Relaxed point defects in Be2SnSiAs4 (I-4)

Each is one defect in a periodic cell, named by the atoms that it adds and removes. Nearby atoms may have rearranged, and its site needn't be the most stable one. Unless it was free, the lattice is the bulk crystal's, which may come from another functional.

Pb in place of one Be atom (As24Be11PbSi6Sn6, charge +2), relaxed in r2SCAN:
48
Lattice="2.737 -8.211 -5.4868 2.737 8.211 -5.4868 8.211 -2.737 5.4868" pbc="T T T"
Be 5.465 -2.755 -8.248
Si 8.268 -0.054 -8.201
Pb 5.477 2.734 -8.212
As 6.944 -1.578 -6.952
As 3.996 -3.925 -6.948
As 3.784 1.317 -6.725
Sn 5.544 -5.426 -5.554
Be 2.789 -2.682 -5.562
Be 8.211 -2.759 -5.515
Sn 10.862 -0.059 -5.55
Sn 5.53 -0.081 -5.412
Be 8.272 2.693 -5.436
Sn 5.419 5.556 -5.391
As 4.107 -7.164 -4.256
As 7.04 -3.995 -4.023
As 12.494 -4.012 -4.048
As 3.916 -1.503 -4.003
As 9.364 -1.494 -4.035
As 7.036 1.487 -4.03
As 3.92 3.97 -4.029
Be 8.206 -5.502 -2.76
Si 10.881 -2.818 -2.802
Si 5.551 -2.662 -2.759
Be 8.201 5.469 -2.75
Be 2.755 0.021 -2.747
Be 8.231 0.016 -2.75
Si 5.491 2.74 -2.748
Si 10.885 2.79 -2.714
As 6.715 -6.65 -1.466
As 9.644 -4.304 -1.459
As 1.275 -1.177 -1.474
As 4.244 1.189 -1.469
As 6.743 4.284 -1.456
As 6.782 -1.148 -1.434
As 9.684 1.192 -1.45
As 4.417 -4.063 -1.22
Be 10.875 5.406 -0.085
Sn 8.218 -2.726 0.011
Be 5.49 0.012 -0.018
Be 10.877 0.032 0.047
Sn 8.195 2.73 -0.004
As 9.558 -6.539 1.237
As 6.656 1.252 1.449
As 6.651 -4.188 1.464
As 9.74 -1.252 1.485
As 4.334 -1.243 1.466
Si 8.191 0.008 2.746
As 6.933 -1.548 4.018

Pb in place of one Be atom (As24Be11PbSi6Sn6), loosely relaxed in r2SCAN:
48
Lattice="2.737 -8.211 -5.4868 2.737 8.211 -5.4868 8.211 -2.737 5.4868" pbc="T T T"
Be 5.441 -2.789 -8.293
Si 8.227 -0.042 -8.238
Pb 5.52 2.773 -7.9
As 3.975 -3.935 -6.961
As 6.913 -1.598 -6.997
As 3.587 1.175 -6.727
Be 8.18 -2.771 -5.556
Sn 5.48 -5.463 -5.522
Sn 5.441 -0.088 -5.491
Sn 10.888 -0.02 -5.525
Be 8.303 2.697 -5.423
As 4.033 -7.136 -4.204
As 7.018 -3.985 -4.055
As 12.459 -4.024 -4.073
As 9.348 -1.521 -4.095
As 7.002 1.473 -4.102
As 3.907 3.941 -4.099
As 3.913 -1.531 -4.013
Be 8.119 -5.541 -2.782
Si 10.792 -2.891 -2.814
Be 2.753 0.009 -2.762
Be 8.274 0.043 -2.815
Si 5.468 2.717 -2.789
Be 8.2 5.465 -2.757
Si 5.586 -2.612 -2.745
As 9.653 -9.775 -1.451
As 6.661 -6.674 -1.472
As 9.552 -4.399 -1.491
As 1.288 -1.175 -1.466
As 6.853 -1.057 -1.479
As 4.226 1.189 -1.472
As 9.724 1.193 -1.507
As 6.72 4.266 -1.49
As 4.69 -3.837 -1.048
Be 10.946 -5.448 -0.087
Sn 8.196 2.698 -0.053
Be 10.893 5.416 -0.075
Sn 8.193 -2.74 -0.018
Be 5.491 0.001 -0.047
Be 10.839 -0.016 0.011
Sn 2.736 -2.645 0.076
As 9.622 -6.587 1.28
As 6.635 1.243 1.431
As 6.661 -4.21 1.496
As 9.725 -1.253 1.48
As 4.339 -1.231 1.48
Si 8.229 -5.423 2.743
Si 8.161 -0.015 2.748

Pb in place of one Be atom (As24Be11PbSi6Sn6, charge +1, atomic moments summing to 0.5 μB), loosely relaxed in r2SCAN:
48
Lattice="2.737 -8.211 -5.4868 2.737 8.211 -5.4868 8.211 -2.737 5.4868" pbc="T T T"
Be 5.457 -2.757 -8.264
Si 8.25 -0.052 -8.239
Pb 5.464 2.742 -8.173
As 3.992 -3.922 -6.951
As 6.936 -1.577 -6.969
As 3.714 1.278 -6.712
Sn 5.52 -5.443 -5.537
Be 8.198 -2.754 -5.526
Sn 10.872 -0.018 -5.547
Sn 5.496 -0.068 -5.449
Be 8.281 2.706 -5.44
Sn 5.449 5.562 -5.42
As 4.098 -7.183 -4.27
As 12.475 -4.001 -4.055
As 9.365 -1.49 -4.063
As 7.028 1.49 -4.061
As 3.922 3.976 -4.056
As 7.027 -3.978 -4.034
As 3.927 -1.51 -4.006
Be 8.166 -5.512 -2.77
Si 10.85 -2.82 -2.795
Be 2.755 0.021 -2.756
Be 8.251 0.037 -2.775
Si 5.488 2.74 -2.766
Si 5.562 -2.64 -2.731
As 9.658 -9.759 -1.456
As 6.679 -6.661 -1.486
As 9.612 -4.332 -1.482
As 1.273 -1.179 -1.484
As 4.241 1.199 -1.474
As 9.705 1.205 -1.477
As 6.734 4.286 -1.463
As 6.814 -1.099 -1.45
As 4.482 -4.019 -1.196
Be 10.987 -5.409 -0.088
Be 10.88 5.403 -0.094
Sn 8.21 -2.727 -0.003
Be 5.487 0.012 -0.027
Be 10.865 0.027 0.038
Sn 8.2 2.724 -0.023
As 9.553 -6.508 1.215
As 6.648 1.254 1.444
As 6.639 -4.181 1.471
As 4.342 -1.248 1.468
As 9.731 -1.242 1.484
Si 8.171 -5.411 2.739
Be 5.463 -2.738 2.732
Si 8.176 0.002 2.755
